Relaxed structures from a DFT study of Al substituting for Ni at the (101) twin boundary in MnP-type NiSi

They can include metastable forms and reference structures, such as a clean host or a free molecule. Learned potentials proposed many of the starting structures, and made any amorphous part.

A periodic cell (AlNi111Si112), relaxed in r2SCAN with the first 40 atoms held:
224
Lattice="6.6893 7.5588 0 -6.6893 7.5588 0 0 0 26.6576" pbc="T T T"
Si -4.18 5.128 0.208
Si 2.509 5.129 0.208
Si -0.836 4.463 0.3
Ni -2.244 6.385 0.345
Ni 0.572 6.385 0.345
Ni 4.445 6.385 0.345
Si -0.836 12.023 0.3
Ni 0.572 13.943 0.345
Ni -2.636 4.137 1.7
Ni 0.964 4.137 1.699
Ni -2.636 11.696 1.7
Ni 0.964 11.696 1.699
Si 0.841 1.821 1.822
Ni -4.182 7.773 1.778
Ni 2.507 7.773 1.778
Si -2.514 9.378 1.822
Si 0.841 9.38 1.822
Si 4.175 9.378 1.822
Ni -0.835 7.816 1.908
Ni 5.854 7.816 1.908
Ni -0.835 4.036 24.75
Ni -0.835 11.595 24.75
Si -2.514 5.599 24.836
Si 0.841 5.6 24.835
Si 4.175 5.599 24.836
Si 0.841 13.159 24.835
Ni 2.507 3.994 24.88
Ni 2.507 11.553 24.88
Ni -5.725 7.917 24.958
Ni -2.636 7.916 24.958
Ni 0.964 7.916 24.958
Ni 4.053 7.916 24.958
Ni -2.244 2.605 26.313
Ni 0.572 2.605 26.313
Ni -2.244 10.165 26.313
Ni 0.572 10.164 26.313
Si -0.836 8.243 26.357
Si 5.853 8.243 26.357
Si -4.18 8.908 26.449
Si 2.509 8.908 26.449
Si -2.503 6.304 2.582
Si 0.834 6.302 2.582
Si 4.182 6.304 2.583
Si 0.831 13.862 2.583
Si -0.832 4.368 3.19
Si -0.838 11.931 3.191
Si 2.509 4.405 3.315
Si 2.509 11.966 3.307
Si -4.179 8.861 3.822
Si 2.509 8.865 3.823
Si -0.834 1.306 3.88
Si -0.834 8.863 3.878
Ni -2.504 2.869 4.016
Ni 0.836 2.867 4.021
Ni -2.502 10.426 4.019
Ni 0.83 10.428 4.016
Ni -4.179 6.609 4.126
Ni -0.831 6.574 4.135
Ni 2.508 6.611 4.133
Ni -0.838 14.135 4.138
Ni -5.841 8.217 5.449
Ni -2.508 8.213 5.444
Ni 0.846 8.216 5.447
Ni 4.177 8.219 5.444
Ni -0.827 4.367 5.495
Ni 2.516 4.372 5.544
Ni -0.835 11.933 5.499
Ni 2.509 11.925 5.53
Si -2.501 5.943 5.668
Si 0.839 5.956 5.692
Si 4.185 5.96 5.69
Si 0.839 13.513 5.679
Si -2.501 2.862 6.282
Si 0.844 2.863 6.287
Si -2.504 10.417 6.282
Si 0.83 10.422 6.283
Si -4.174 8.497 7.017
Si -0.826 8.489 7.007
Si 2.51 8.495 7.015
Si 5.856 8.486 7.007
Si -4.182 5.405 7.629
Si -0.806 5.387 7.645
Si -0.853 12.961 7.646
Si 2.523 5.41 7.653
Ni -0.824 3.133 7.85
Ni -5.853 6.989 7.793
Ni -2.494 6.981 7.762
Ni 0.845 6.981 7.819
Ni 4.18 6.99 7.807
Ni -0.847 10.703 7.847
Ni 2.509 10.696 7.85
Ni 2.522 3.144 7.863
Ni -2.506 4.751 9.159
Ni 0.906 4.792 9.217
Ni 4.154 4.771 9.234
Ni 0.827 12.345 9.168
Ni -0.822 0.93 9.269
Ni -4.159 8.512 9.28
Ni -0.835 8.477 9.268
Ni 2.503 8.483 9.276
Si 0.853 2.503 9.43
Si 4.182 10.037 9.426
Si 0.827 10.05 9.401
Si -2.487 10.067 9.472
Si -2.52 6.95 9.983
Si -5.791 7.002 10.067
Si 0.805 6.98 10.113
Si 4.178 6.968 10.069
Si -4.19 5.07 10.716
Si -0.824 5.061 10.711
Si -0.816 12.669 10.759
Si 2.543 5.04 10.997
Si -0.841 2.015 11.428
Ni -2.521 3.59 11.423
Ni 0.813 3.572 11.409
Si 2.496 9.567 11.434
Ni 0.829 11.101 11.385
Si -0.798 9.497 11.466
Si -4.18 9.59 11.499
Ni -2.415 11.123 11.513
Ni -4.05 7.249 11.609
Ni -1.002 7.217 11.609
Ni 2.512 7.266 11.591
Ni 5.887 7.287 11.567
Ni -0.71 4.936 12.967
Si 0.767 6.88 12.998
Si 4.202 7.705 12.996
Ni -0.454 12.53 12.992
Ni 2.322 12.489 12.967
Si -2.538 6.356 13.133
Si -5.804 6.865 13.056
Al 3.883 5.032 13.411
Si -2.512 2.911 13.517
Si -2.515 9.929 13.493
Si 0.855 3.155 13.593
Si 0.813 10.646 13.598
Ni -0.602 1.228 13.653
Ni -0.598 8.728 13.674
Ni -4.446 8.764 13.674
Ni 2.292 8.77 13.655
Ni 2.656 3.452 15.024
Ni -1.011 11.002 15.006
Ni -0.898 3.438 15.054
Si -4.185 5.75 15.145
Si -0.843 5.743 15.135
Ni -2.512 7.362 15.142
Ni 2.56 10.994 15.054
Ni 4.115 7.249 15.166
Ni -5.849 7.333 15.241
Ni 0.854 7.275 15.207
Si -0.824 13.31 15.182
Si 2.438 5.69 15.362
Si -0.853 1.251 15.906
Si -4.187 8.833 15.928
Si -0.826 8.816 15.909
Si 2.493 8.833 15.92
Si 0.797 10.753 16.538
Si -2.515 3.15 16.62
Si 0.851 3.192 16.552
Si -2.505 10.721 16.676
Si 4.176 6.233 17.237
Si -2.517 6.259 17.168
Si 0.833 13.822 17.215
Si 0.809 6.256 17.254
Ni -0.853 4.691 17.358
Ni 2.488 4.667 17.431
Ni -0.823 12.247 17.377
Ni 2.501 12.256 17.354
Ni 0.823 0.985 17.473
Ni -2.501 8.513 17.468
Ni 0.825 8.534 17.464
Ni 4.176 8.506 17.464
Ni 0.829 3.192 18.849
Ni -4.181 6.907 18.785
Ni -0.854 6.903 18.798
Ni 2.501 6.909 18.82
Ni 5.847 6.903 18.806
Ni 0.825 10.751 18.84
Ni -2.516 3.193 18.863
Ni -2.512 10.755 18.896
Si -0.842 1.608 19.025
Si -4.187 9.168 19.017
Si -0.842 9.163 19.037
Si 2.497 9.174 19.006
Si -0.846 4.695 19.633
Si 2.503 12.262 19.623
Si 2.497 4.702 19.68
Si -0.83 12.26 19.65
Si -5.854 6.633 20.366
Si -2.515 6.628 20.37
Si 0.819 6.631 20.374
Si 4.18 6.628 20.376
Si 0.831 2.167 20.974
Si -2.511 9.717 20.993
Si 0.831 9.728 20.969
Si 4.179 9.721 20.973
Ni -4.186 8.137 21.122
Ni 2.503 8.143 21.119
Ni -2.522 4.425 21.204
Ni 0.821 4.428 21.215
Ni -0.839 8.138 21.165
Ni 5.851 8.14 21.158
Ni -2.508 11.985 21.219
Ni 0.848 11.989 21.205
Ni -0.843 2.791 22.52
Ni 2.502 2.83 22.53
Ni -0.835 10.351 22.523
Ni 2.507 10.383 22.524
Ni -5.857 6.644 22.634
Ni -2.511 6.644 22.635
Ni 0.823 6.643 22.64
Ni 4.185 6.641 22.639
Si -4.183 5.078 22.833
Si -0.848 5.08 22.778
Si 2.502 5.082 22.834
Si -0.832 12.64 22.778
Si -4.183 8.184 23.347
Si 2.507 8.178 23.345
Si -0.838 8.147 23.47
Si 5.852 8.145 23.466
Si 0.828 2.522 24.073
Si -2.507 10.083 24.074
Si 0.833 10.08 24.075
Si 4.181 10.081 24.076

A periodic cell (AlNi111Si112), relaxed in r2SCAN with the first 40 atoms held:
224
Lattice="6.6893 7.5588 0 -6.6893 7.5588 0 0 0 26.6576" pbc="T T T"
Si -4.18 5.128 0.208
Si 2.509 5.129 0.208
Si -0.836 4.463 0.3
Ni -2.244 6.385 0.345
Ni 0.572 6.385 0.345
Ni 4.445 6.385 0.345
Si -0.836 12.023 0.3
Ni 0.572 13.943 0.345
Ni -2.636 4.137 1.7
Ni 0.964 4.137 1.699
Ni -2.636 11.696 1.7
Ni 0.964 11.696 1.699
Si 0.841 1.821 1.822
Ni -4.182 7.773 1.778
Ni 2.507 7.773 1.778
Si -2.514 9.378 1.822
Si 0.841 9.38 1.822
Si 4.175 9.378 1.822
Ni -0.835 7.816 1.908
Ni 5.854 7.816 1.908
Ni -0.835 4.036 24.75
Ni -0.835 11.595 24.75
Si -2.514 5.599 24.836
Si 0.841 5.6 24.835
Si 4.175 5.599 24.836
Si 0.841 13.159 24.835
Ni 2.507 3.994 24.88
Ni 2.507 11.553 24.88
Ni -5.725 7.917 24.958
Ni -2.636 7.916 24.958
Ni 0.964 7.916 24.958
Ni 4.053 7.916 24.958
Ni -2.244 2.605 26.313
Ni 0.572 2.605 26.313
Ni -2.244 10.165 26.313
Ni 0.572 10.164 26.313
Si -0.836 8.243 26.357
Si 5.853 8.243 26.357
Si -4.18 8.908 26.449
Si 2.509 8.908 26.449
Si -2.51 6.305 2.582
Si 0.832 6.303 2.582
Si 4.183 6.304 2.583
Si 0.828 13.861 2.583
Si -0.837 4.371 3.184
Si -0.838 11.929 3.193
Si 2.509 4.407 3.313
Si 2.504 11.964 3.312
Si -4.186 8.863 3.822
Si 2.504 8.864 3.824
Si -0.839 1.306 3.88
Si -0.841 8.862 3.879
Ni -2.508 2.869 4.017
Ni 0.829 2.87 4.016
Ni -2.508 10.426 4.019
Ni 0.825 10.426 4.021
Ni -4.188 6.61 4.129
Ni -0.839 6.574 4.131
Ni 2.507 6.612 4.133
Ni -0.84 14.134 4.139
Ni -5.852 8.216 5.446
Ni -2.52 8.213 5.444
Ni 0.835 8.217 5.449
Ni 4.172 8.219 5.445
Ni -0.837 4.368 5.487
Ni 2.508 4.375 5.541
Ni -0.841 11.931 5.503
Ni 2.5 11.925 5.538
Si -2.513 5.943 5.667
Si 0.831 5.954 5.68
Si 4.181 5.959 5.691
Si 0.832 13.515 5.692
Si -2.512 2.862 6.283
Si 0.834 2.863 6.282
Si -2.51 10.417 6.282
Si 0.821 10.421 6.289
Si -4.192 8.495 7.011
Si -0.845 8.492 7.012
Si 2.505 8.491 7.013
Si 5.852 8.489 7.011
Si -0.839 5.397 7.615
Si -0.853 12.961 7.641
Si -4.215 5.393 7.659
Si 2.523 5.411 7.658
Ni -0.838 3.134 7.845
Ni -5.867 6.98 7.819
Ni -2.527 6.98 7.761
Ni 0.828 6.989 7.793
Ni 4.182 6.99 7.807
Ni 2.516 3.147 7.852
Ni -0.853 10.7 7.858
Ni 2.494 10.694 7.856
Ni -2.506 4.75 9.159
Ni 0.844 4.787 9.169
Ni 4.209 4.772 9.234
Ni 0.764 12.351 9.216
Ni -4.182 8.477 9.268
Ni -0.861 8.511 9.279
Ni 2.495 8.49 9.27
Ni 5.862 8.482 9.276
Si 0.844 2.492 9.402
Si 4.181 10.037 9.426
Si 0.816 10.061 9.43
Si -2.532 10.067 9.471
Si -2.498 6.949 9.983
Si -5.824 6.977 10.113
Si 0.769 7.005 10.067
Si 4.183 6.97 10.068
Si -4.192 5.059 10.711
Si -0.826 5.071 10.716
Si 2.489 5.11 10.76
Si -0.87 12.6 10.994
Si -0.827 2.007 11.434
Ni 0.839 3.543 11.386
Ni -2.498 3.589 11.424
Si 2.509 9.576 11.429
Ni 0.855 11.131 11.409
Si -4.221 9.499 11.469
Si -0.84 9.589 11.499
Ni -2.603 11.123 11.512
Ni -4.016 7.216 11.608
Ni -0.97 7.25 11.61
Ni 2.472 7.288 11.565
Ni 5.848 7.265 11.593
Ni -4.308 4.936 12.967
Ni -0.649 4.93 12.968
Ni 2.125 4.972 12.992
Si -5.784 6.88 13
Si 4.157 7.701 12.996
Si -2.481 6.355 13.135
Si 0.786 6.867 13.056
Al -2.209 12.592 13.409
Si -2.509 2.909 13.518
Si -2.504 9.931 13.494
Si 0.859 3.087 13.599
Si 0.817 10.712 13.592
Ni -0.621 1.21 13.655
Ni -4.421 8.729 13.675
Ni -0.574 8.764 13.673
Ni 2.276 8.787 13.654
Ni 2.681 3.443 15.009
Ni -0.986 11.013 15.022
Ni -0.889 3.435 15.053
Si -4.179 5.744 15.135
Si -0.836 5.748 15.147
Ni -2.507 7.362 15.142
Ni 2.568 10.997 15.056
Si 2.493 5.752 15.18
Ni -5.875 7.276 15.208
Ni 0.829 7.334 15.241
Ni 4.245 7.251 15.167
Si -0.769 13.249 15.365
Si -0.822 1.276 15.921
Si -4.191 8.815 15.91
Si -0.83 8.834 15.927
Si 2.524 8.81 15.907
Si 0.873 3.194 16.538
Si -2.501 3.151 16.62
Si 0.818 10.752 16.553
Si -2.51 10.721 16.677
Si 4.185 6.234 17.237
Si -2.499 6.259 17.169
Si 0.837 6.263 17.215
Si 0.861 13.816 17.255
Ni -0.829 4.696 17.355
Ni 2.495 4.689 17.376
Ni -0.816 12.227 17.432
Ni 2.525 12.251 17.358
Ni 0.846 0.975 17.464
Ni -2.512 8.513 17.468
Ni 0.847 8.544 17.473
Ni 4.187 8.507 17.464
Ni 0.842 3.194 18.839
Ni -4.164 6.907 18.794
Ni -0.838 6.904 18.791
Ni 2.511 6.907 18.801
Ni 5.858 6.906 18.826
Ni 0.837 10.751 18.849
Ni -2.503 3.194 18.863
Ni -2.507 10.756 18.896
Si -0.828 1.608 19.018
Si -4.178 9.172 19.022
Si -0.834 9.161 19.032
Si 2.511 9.175 19.012
Si -0.832 4.697 19.628
Si 2.501 4.707 19.645
Si 2.518 12.26 19.628
Si -0.826 12.255 19.685
Si -5.843 6.63 20.374
Si -2.498 6.628 20.37
Si 0.83 6.634 20.367
Si 4.184 6.628 20.376
Si 0.839 2.17 20.968
Si -2.504 9.718 20.993
Si 0.839 9.726 20.975
Si 4.186 9.721 20.973
Ni -4.177 8.137 21.122
Ni 2.511 8.139 21.117
Ni -2.507 4.425 21.204
Ni 0.835 4.43 21.206
Ni -0.831 8.139 21.165
Ni 5.86 8.143 21.159
Ni -2.521 11.986 21.22
Ni 0.862 11.987 21.215
Ni -0.836 2.79 22.518
Ni -4.185 10.387 22.529
Ni -0.832 10.353 22.524
Ni 2.513 10.385 22.527
Ni -5.852 6.643 22.639
Ni -2.502 6.644 22.635
Ni 0.829 6.644 22.635
Ni 4.185 6.641 22.639
Si -4.173 5.079 22.835
Si -0.838 5.078 22.777
Si 2.503 5.081 22.835
Si -0.832 12.64 22.777
Si -4.181 8.183 23.347
Si 2.509 8.18 23.344
Si -0.835 8.147 23.47
Si 5.854 8.144 23.466
Si 0.831 2.522 24.074
Si -2.505 10.083 24.075
Si 0.836 10.081 24.075
Si 4.185 10.081 24.075

A periodic cell (AlNi111Si112), relaxed in r2SCAN with the first 40 atoms held:
224
Lattice="6.6893 7.5588 0 -6.6893 7.5588 0 0 0 26.6576" pbc="T T T"
Si -4.18 5.128 0.208
Si 2.509 5.129 0.208
Si -0.836 4.463 0.3
Ni -2.244 6.385 0.345
Ni 0.572 6.385 0.345
Ni 4.445 6.385 0.345
Si -0.836 12.023 0.3
Ni 0.572 13.943 0.345
Ni -2.636 4.137 1.7
Ni 0.964 4.137 1.699
Ni -2.636 11.696 1.7
Ni 0.964 11.696 1.699
Si 0.841 1.821 1.822
Ni -4.182 7.773 1.778
Ni 2.507 7.773 1.778
Si -2.514 9.378 1.822
Si 0.841 9.38 1.822
Si 4.175 9.378 1.822
Ni -0.835 7.816 1.908
Ni 5.854 7.816 1.908
Ni -0.835 4.036 24.75
Ni -0.835 11.595 24.75
Si -2.514 5.599 24.836
Si 0.841 5.6 24.835
Si 4.175 5.599 24.836
Si 0.841 13.159 24.835
Ni 2.507 3.994 24.88
Ni 2.507 11.553 24.88
Ni -5.725 7.917 24.958
Ni -2.636 7.916 24.958
Ni 0.964 7.916 24.958
Ni 4.053 7.916 24.958
Ni -2.244 2.605 26.313
Ni 0.572 2.605 26.313
Ni -2.244 10.165 26.313
Ni 0.572 10.164 26.313
Si -0.836 8.243 26.357
Si 5.853 8.243 26.357
Si -4.18 8.908 26.449
Si 2.509 8.908 26.449
Si -2.507 6.305 2.585
Si 0.834 6.303 2.584
Si 4.183 6.304 2.583
Si 0.828 13.861 2.587
Si -0.834 4.37 3.192
Si -0.84 11.929 3.2
Si 2.509 4.406 3.313
Si 2.507 11.963 3.314
Si -4.185 8.859 3.827
Si 2.509 8.865 3.827
Si -0.836 1.304 3.882
Si -0.838 8.863 3.881
Ni -2.502 2.87 4.019
Ni 0.832 2.867 4.026
Ni -2.508 10.425 4.024
Ni 0.827 10.428 4.025
Ni -4.185 6.609 4.133
Ni -0.835 6.575 4.136
Ni 2.51 6.612 4.133
Ni -0.842 14.133 4.144
Ni -2.514 8.212 5.448
Ni -0.828 4.371 5.501
Ni 2.511 4.365 5.541
Ni -5.854 8.213 5.459
Ni 0.844 8.219 5.454
Ni 4.177 8.215 5.452
Ni -0.846 11.936 5.515
Ni 2.508 11.923 5.54
Si -2.504 5.946 5.68
Si 0.839 5.957 5.684
Si 4.177 5.96 5.705
Si 0.832 13.511 5.695
Si -2.499 2.86 6.284
Si 0.832 2.856 6.295
Si -2.51 10.411 6.289
Si 0.827 10.428 6.294
Si -4.183 8.489 7.023
Si -0.835 8.488 7.014
Si 2.512 8.503 7.017
Si 5.845 8.478 7.032
Si -4.181 5.401 7.641
Si -0.824 5.396 7.645
Si 2.51 5.395 7.638
Si -0.861 12.967 7.67
Ni -5.856 6.98 7.817
Ni -2.506 6.981 7.781
Ni 0.843 6.989 7.812
Ni 4.157 6.986 7.839
Ni -0.84 3.131 7.861
Ni 2.513 3.134 7.869
Ni -0.852 10.699 7.857
Ni 2.516 10.695 7.86
Ni -2.505 4.737 9.188
Ni 0.864 4.77 9.187
Ni 4.151 4.755 9.247
Ni 0.834 12.333 9.177
Ni -4.169 8.465 9.292
Ni -0.845 8.485 9.278
Ni 2.509 8.513 9.294
Ni 5.849 8.487 9.293
Si 0.843 2.476 9.422
Si 0.828 10.049 9.412
Si 4.189 10.048 9.486
Si -2.518 10.052 9.471
Si -2.473 6.942 10.019
Si -5.836 6.979 10.106
Si 0.911 7.007 10.107
Si 4.054 6.986 10.133
Si -4.182 5.046 10.722
Si -0.816 5.029 10.72
Si 2.478 5.145 10.814
Si -0.833 12.623 10.753
Ni 0.846 3.52 11.404
Ni 0.848 11.092 11.394
Si -0.84 1.973 11.494
Ni -2.516 3.581 11.529
Si -4.208 9.49 11.475
Si -0.807 9.515 11.456
Si 2.498 9.498 11.461
Ni -4.042 7.194 11.619
Ni -0.86 7.201 11.591
Ni 5.795 7.234 11.556
Ni -2.524 11.077 11.551
Al 3.737 7.075 12.774
Si 0.937 6.903 12.943
Ni -0.539 4.941 12.973
Ni 2.124 4.957 13.025
Si -5.856 6.902 12.994
Ni -0.433 12.539 12.996
Ni 2.266 12.512 12.967
Si -2.467 6.164 13.066
Si -2.486 9.625 13.47
Si 4.165 10.081 13.519
Si 0.81 3.017 13.603
Ni 2.261 8.737 13.643
Si 0.859 10.664 13.607
Si -2.496 12.122 13.623
Ni -0.665 1.136 13.666
Ni -4.476 8.686 13.674
Ni -0.473 8.713 13.651
Ni -0.949 3.407 15.024
Ni 2.674 3.393 15.01
Ni -0.995 10.978 15.007
Ni 2.626 10.987 15.031
Si -4.168 5.747 15.133
Si -0.83 5.727 15.136
Ni -2.485 7.347 15.052
Si 2.509 5.717 15.244
Ni -5.873 7.285 15.223
Ni 0.865 7.279 15.209
Ni 4.136 7.341 15.167
Si -0.861 13.327 15.216
Si -0.851 1.244 15.916
Si -4.187 8.776 15.915
Si -0.809 8.792 15.898
Si 2.507 8.835 15.923
Si 0.84 3.175 16.523
Si 0.83 10.758 16.526
Si -2.503 3.154 16.64
Si -2.504 10.689 16.68
Si -2.498 6.256 17.131
Si 0.831 6.253 17.219
Si 4.173 6.255 17.199
Si 0.843 13.808 17.219
Ni -0.83 4.689 17.347
Ni 2.515 12.256 17.347
Ni 2.501 4.67 17.376
Ni -2.493 8.497 17.45
Ni -0.836 12.244 17.364
Ni 0.829 0.975 17.462
Ni 0.838 8.54 17.461
Ni 4.178 8.517 17.486
Ni 0.841 3.189 18.829
Ni -4.169 6.906 18.776
Ni -0.843 6.903 18.783
Ni 2.504 6.905 18.795
Ni 5.853 6.902 18.796
Ni 0.828 10.755 18.83
Ni -2.507 3.192 18.869
Ni -2.508 10.75 18.888
Si -0.831 1.606 19.027
Si -4.18 9.165 19.007
Si -0.834 9.16 19.028
Si 2.499 9.175 19.014
Si -0.833 4.695 19.623
Si 2.502 4.705 19.644
Si -0.83 12.261 19.642
Si 2.51 12.262 19.618
Si -5.848 6.633 20.358
Si -2.504 6.625 20.36
Si 0.825 6.63 20.363
Si 4.183 6.63 20.366
Si 0.837 2.168 20.965
Si -2.506 9.718 20.986
Si 0.836 9.73 20.966
Si 4.183 9.718 20.979
Ni -4.178 8.136 21.114
Ni 2.506 8.139 21.115
Ni -2.513 4.425 21.199
Ni 0.835 4.428 21.202
Ni -0.833 8.139 21.159
Ni 5.857 8.139 21.157
Ni -2.512 11.985 21.208
Ni 0.849 11.991 21.199
Ni -0.837 2.791 22.519
Ni -4.184 10.386 22.525
Ni -0.834 10.351 22.519
Ni 2.508 10.386 22.525
Ni -5.855 6.642 22.629
Ni -2.504 6.642 22.629
Ni 0.828 6.642 22.632
Ni 4.185 6.642 22.633
Si -4.179 5.079 22.83
Si -0.84 5.077 22.774
Si 2.506 5.08 22.83
Si -0.834 12.639 22.774
Si -4.182 8.18 23.343
Si 2.507 8.18 23.343
Si -0.836 8.146 23.466
Si 5.854 8.144 23.464
Si 0.831 2.521 24.073
Si -2.506 10.082 24.073
Si 0.833 10.08 24.073
Si 4.184 10.082 24.074

A periodic cell (AlNi111Si112), relaxed in r2SCAN with the first 40 atoms held:
224
Lattice="6.6893 7.5588 0 -6.6893 7.5588 0 0 0 26.6576" pbc="T T T"
Si -4.18 5.128 0.208
Si 2.509 5.129 0.208
Si -0.836 4.463 0.3
Ni -2.244 6.385 0.345
Ni 0.572 6.385 0.345
Ni 4.445 6.385 0.345
Si -0.836 12.023 0.3
Ni 0.572 13.943 0.345
Ni -2.636 4.137 1.7
Ni 0.964 4.137 1.699
Ni -2.636 11.696 1.7
Ni 0.964 11.696 1.699
Si 0.841 1.821 1.822
Ni -4.182 7.773 1.778
Ni 2.507 7.773 1.778
Si -2.514 9.378 1.822
Si 0.841 9.38 1.822
Si 4.175 9.378 1.822
Ni -0.835 7.816 1.908
Ni 5.854 7.816 1.908
Ni -0.835 4.036 24.75
Ni -0.835 11.595 24.75
Si -2.514 5.599 24.836
Si 0.841 5.6 24.835
Si 4.175 5.599 24.836
Si 0.841 13.159 24.835
Ni 2.507 3.994 24.88
Ni 2.507 11.553 24.88
Ni -5.725 7.917 24.958
Ni -2.636 7.916 24.958
Ni 0.964 7.916 24.958
Ni 4.053 7.916 24.958
Ni -2.244 2.605 26.313
Ni 0.572 2.605 26.313
Ni -2.244 10.165 26.313
Ni 0.572 10.164 26.313
Si -0.836 8.243 26.357
Si 5.853 8.243 26.357
Si -4.18 8.908 26.449
Si 2.509 8.908 26.449
Si -2.505 6.305 2.585
Si 0.834 6.302 2.586
Si 4.182 6.303 2.583
Si 0.829 13.862 2.584
Si -0.835 4.368 3.192
Si -0.837 11.93 3.192
Si 2.51 4.404 3.32
Si 2.505 11.965 3.314
Si -4.181 8.864 3.824
Si 2.506 8.862 3.826
Si -0.839 1.306 3.883
Si -0.834 8.858 3.884
Ni -2.509 2.87 4.019
Ni 0.832 2.869 4.024
Ni -2.501 10.425 4.024
Ni 0.828 10.425 4.026
Ni -4.185 6.61 4.131
Ni -0.835 6.573 4.138
Ni 2.511 6.609 4.138
Ni -0.841 14.135 4.14
Ni -2.514 8.212 5.448
Ni -0.835 4.364 5.498
Ni -5.849 8.219 5.454
Ni 0.849 8.212 5.459
Ni 4.173 8.214 5.452
Ni -0.836 11.925 5.5
Ni 2.499 11.929 5.542
Ni 2.52 4.377 5.554
Si -2.511 5.946 5.68
Si 0.839 5.951 5.694
Si 4.188 5.96 5.705
Si 0.832 13.517 5.685
Si -2.515 2.859 6.284
Si 0.838 2.869 6.293
Si -2.504 10.41 6.289
Si 0.833 10.414 6.297
Si -4.183 8.492 7.019
Si -0.834 8.483 7.019
Si 2.516 8.482 7.037
Si 5.849 8.497 7.011
Si -0.839 5.392 7.627
Si -0.84 12.945 7.626
Si -4.197 5.403 7.66
Si 2.532 5.414 7.683
Ni -5.867 6.989 7.812
Ni -2.513 6.98 7.781
Ni 0.833 6.978 7.816
Ni 4.202 6.984 7.839
Ni -0.846 3.133 7.856
Ni 2.521 3.142 7.862
Ni -0.844 10.689 7.865
Ni 2.51 10.692 7.866
Ni -2.507 4.736 9.188
Ni 0.838 4.773 9.177
Ni -2.474 12.313 9.246
Ni 0.807 12.327 9.188
Ni -0.835 0.953 9.293
Ni -4.172 8.485 9.278
Ni -0.846 8.464 9.291
Ni 2.512 8.487 9.294
Si 0.842 2.489 9.413
Si 0.829 10.034 9.422
Si 4.173 10.047 9.486
Si -2.498 10.051 9.471
Si -2.543 6.941 10.018
Si -5.932 7.005 10.108
Si 0.817 6.978 10.106
Si 4.309 6.985 10.133
Si -4.2 5.028 10.719
Si -0.834 5.047 10.723
Si 2.507 5.06 10.752
Si -0.803 12.705 10.818
Ni 0.821 3.532 11.395
Ni 0.824 11.078 11.406
Si -0.83 1.937 11.46
Ni -2.502 3.581 11.529
Si -4.213 9.516 11.456
Si -0.81 9.489 11.473
Si 2.51 9.531 11.495
Ni -4.155 7.201 11.589
Ni -0.977 7.194 11.62
Ni 2.567 7.231 11.554
Ni -2.493 11.075 11.551
Al 4.628 7.073 12.772
Si -5.953 6.904 12.94
Ni -0.595 4.951 12.967
Ni 2.105 4.98 12.996
Si 0.839 6.901 12.993
Ni -0.451 12.517 13.028
Ni 2.21 12.501 12.973
Si -2.551 6.161 13.065
Si -2.531 9.624 13.47
Si 4.196 10.077 13.517
Ni -0.588 1.176 13.642
Si 0.815 3.104 13.608
Ni -4.543 8.712 13.65
Si 0.864 10.577 13.605
Si -2.521 12.121 13.623
Ni -0.54 8.686 13.673
Ni 2.336 8.693 13.667
Ni -0.956 3.426 15.028
Ni 2.667 3.419 15.008
Ni -1.002 10.951 15.008
Ni 2.624 10.964 15.026
Si -4.188 5.727 15.136
Si -0.852 5.744 15.134
Ni -2.53 7.346 15.052
Si 2.531 5.768 15.213
Ni -5.884 7.277 15.207
Ni 0.852 7.283 15.223
Ni 4.225 7.339 15.166
Si -0.84 13.273 15.249
Si -0.833 1.274 15.922
Si -4.208 8.79 15.896
Si -0.83 8.777 15.915
Si 2.525 8.8 15.916
Si 0.84 3.198 16.524
Si 0.832 10.733 16.522
Si -2.511 3.152 16.641
Si -2.51 10.689 16.679
Si -2.517 6.255 17.132
Si 0.829 6.248 17.219
Si 4.19 6.253 17.199
Si 0.842 13.811 17.218
Ni -0.841 4.695 17.347
Ni 2.504 12.248 17.346
Ni 2.51 4.684 17.362
Ni -2.521 8.496 17.449
Ni -0.826 12.227 17.377
Ni 0.834 0.979 17.46
Ni 0.842 8.533 17.461
Ni 4.188 8.516 17.485
Ni 0.84 3.195 18.828
Ni -4.175 6.906 18.779
Ni -0.849 6.901 18.78
Ni 2.508 6.904 18.791
Ni 5.856 6.901 18.8
Ni 0.828 10.746 18.829
Ni -2.511 3.191 18.87
Ni -2.509 10.749 18.888
Si -0.829 1.608 19.026
Si -4.185 9.167 19.014
Si -0.839 9.156 19.02
Si 2.501 9.171 19.013
Si -0.837 4.696 19.623
Si 2.503 4.706 19.636
Si -0.829 12.256 19.648
Si 2.506 12.26 19.618
Si -5.849 6.629 20.363
Si -2.508 6.625 20.36
Si 0.825 6.632 20.357
Si 4.184 6.628 20.366
Si 0.835 2.171 20.965
Si -2.507 9.717 20.986
Si 0.836 9.726 20.965
Si 4.182 9.717 20.979
Ni -4.182 8.136 21.116
Ni 2.506 8.136 21.115
Ni -2.515 4.424 21.199
Ni 0.834 4.431 21.199
Ni -0.836 8.138 21.156
Ni 5.858 8.14 21.156
Ni -2.515 11.984 21.207
Ni 0.849 11.986 21.202
Ni -0.837 2.792 22.518
Ni -4.185 10.386 22.525
Ni -0.834 10.35 22.519
Ni 2.508 10.385 22.525
Ni -5.856 6.642 22.632
Ni -2.505 6.641 22.629
Ni 0.827 6.641 22.63
Ni 4.185 6.641 22.632
Si -4.18 5.078 22.831
Si -0.84 5.078 22.773
Si 2.504 5.08 22.83
Si -0.835 12.638 22.774
Si -4.182 8.181 23.344
Si 2.507 8.178 23.343
Si -0.836 8.145 23.465
Si 5.854 8.145 23.464
Si 0.831 2.522 24.073
Si -2.506 10.082 24.073
Si 0.833 10.08 24.073
Si 4.183 10.081 24.074
